Relaxed structures: P63/mmc V2AlC(0001) on Fm-3m NiSi2(111)

7 cells of V2AlC(0001) on 4 of NiSi2(111), with [1-540] along [10-1]; the film is strained by −0.2% and −0.2% in the plane and +0.1% along its normal. The learned potential PET-MAD placed the film on the substrate, for up to three pairs of terminations. DFT then relaxed up to 6 Å on each side of the interface, with the rest of the substrate held and the rest of the film rigid, and the same atoms of each slab alone.

The interface (14 Al, 14 C, 16 Ni, 32 Si and 28 V atoms), relaxed in r2SCAN+rVV10:
104
Lattice="7.6007 0 0 -3.8004 6.5824 0 0 0 38.4" pbc="T T F"
Si -0.003 2.198 7.342
Si 3.797 2.198 7.342
Si -1.903 5.489 7.342
Si 1.897 5.489 7.342
Ni 3.797 0.004 8.102
Ni 7.597 0.004 8.102
Ni 1.897 3.296 8.102
Ni 5.697 3.296 8.102
Si 1.897 1.102 8.823
Si 5.697 1.102 8.823
Si -0.003 4.393 8.823
Si 3.797 4.393 8.823
Si 3.798 0.001 10.39
Si 7.598 0.001 10.39
Si 1.898 3.292 10.39
Si 5.698 3.292 10.39
Ni 1.897 1.099 11.187
Ni 5.698 1.099 11.187
Ni -0.003 4.39 11.187
Ni 3.798 4.39 11.187
Si -0.002 2.196 11.936
Si 3.798 2.196 11.936
Si -1.902 5.487 11.936
Si 1.898 5.487 11.936
Si 1.909 1.094 13.506
Si 5.697 1.109 13.506
Si 0 4.389 13.468
Si 3.791 4.382 13.506
Ni 0.013 2.229 14.26
Ni 3.798 2.196 14.291
Ni -1.881 5.455 14.26
Ni 1.862 5.484 14.259
Si 7.599 0.002 14.921
Si 3.785 0.013 15.114
Si 1.915 3.298 15.114
Si 5.694 3.275 15.116
Si 0.015 2.228 16.59
Si -1.883 5.455 16.589
Si 1.863 5.484 16.588
Si 3.8 2.193 16.688
Ni 7.598 0.002 17.123
Ni 3.749 0.001 17.448
Ni 5.721 3.249 17.452
Ni 1.927 3.332 17.45
Si 5.788 0.906 18.112
Si 1.686 1.114 18.112
Si 0 4.389 18.105
Si 3.918 4.566 18.111
V 0 0 19.973
V 0.603 2.851 20.079
V -1.635 4.634 20.078
V 1.028 5.68 20.078
V 2.765 0.91 20.183
V 5.433 1.942 20.183
V 3.205 3.733 20.184
C -0.527 1.573 21.165
C -0.001 4.389 21.236
C 2.702 5.34 21.164
C -2.176 6.254 21.164
C 4.384 0.639 21.27
C 2.16 2.469 21.271
C 4.855 3.478 21.271
V 6.003 0.301 22.335
V 1.058 1.233 22.334
V 4.337 5.052 22.334
V 3.8 2.195 22.388
V -1.077 3.133 22.353
V 1.625 4.087 22.353
V -0.551 5.949 22.352
Al -0.001 0.001 24.508
Al 2.714 0.941 24.508
Al 5.428 1.882 24.508
Al 0.542 2.822 24.508
Al 3.257 3.762 24.508
Al -1.629 4.703 24.508
Al 1.085 5.643 24.508
V 5.971 0.316 26.657
V 1.085 1.256 26.657
V 3.8 2.197 26.657
V -1.087 3.137 26.657
V 1.628 4.077 26.657
V 4.342 5.018 26.657
V -0.544 5.958 26.657
C 4.343 0.63 27.793
C -0.544 1.57 27.793
C 2.171 2.511 27.793
C 4.885 3.451 27.793
C -0.001 4.391 27.793
C 2.714 5.332 27.793
C -2.172 6.272 27.793
V 0.001 0.001 28.918
V 2.715 0.942 28.918
V 5.43 1.882 28.918
V 0.544 2.822 28.918
V 3.258 3.762 28.918
V -1.628 4.703 28.918
V 1.087 5.643 28.918
Al 5.977 0.317 31.125
Al 1.091 1.258 31.125
Al 3.806 2.198 31.125
Al -1.08 3.138 31.125
Al 1.634 4.079 31.125
Al 4.349 5.019 31.125
Al -0.537 5.959 31.125

The strained slab of P63/mmc V2AlC(0001) alone (14 Al, 14 C and 28 V atoms), relaxed in r2SCAN+rVV10:
56
Lattice="7.6007 0 0 -3.8004 6.5824 0 0 0 24" pbc="T T F"
V -0.002 0.003 6.504
V 2.712 0.943 6.504
V 5.427 1.884 6.504
V 0.541 2.824 6.504
V 3.255 3.765 6.504
V -1.631 4.705 6.504
V 1.084 5.645 6.504
C 4.343 0.63 7.551
C -0.543 1.57 7.551
C 2.171 2.511 7.551
C 4.886 3.451 7.551
C -0.001 4.391 7.551
C 2.714 5.332 7.551
C -2.172 6.272 7.551
V 5.973 0.316 8.704
V 1.087 1.257 8.704
V 3.801 2.197 8.704
V -1.085 3.137 8.704
V 1.63 4.078 8.704
V 4.344 5.018 8.704
V -0.542 5.958 8.704
Al 0 0.003 10.871
Al 2.715 0.943 10.871
Al 5.429 1.884 10.871
Al 0.543 2.824 10.871
Al 3.258 3.764 10.871
Al -1.629 4.705 10.871
Al 1.086 5.645 10.871
V 5.972 0.318 13.021
V 1.086 1.258 13.021
V 3.8 2.199 13.021
V -1.086 3.139 13.021
V 1.629 4.079 13.021
V 4.343 5.02 13.021
V -0.543 5.96 13.021
C 4.343 0.632 14.156
C -0.543 1.572 14.156
C 2.172 2.513 14.156
C 4.886 3.453 14.156
C 0 4.393 14.156
C 2.715 5.334 14.156
C -2.172 6.274 14.156
V 0.002 0.003 15.282
V 2.716 0.944 15.282
V 5.431 1.884 15.282
V 0.545 2.824 15.282
V 3.259 3.765 15.282
V -1.627 4.705 15.282
V 1.087 5.645 15.282
Al 5.978 0.319 17.488
Al 1.092 1.26 17.488
Al 3.807 2.2 17.488
Al -1.08 3.14 17.488
Al 1.635 4.081 17.488
Al 4.35 5.021 17.488
Al -0.537 5.961 17.488
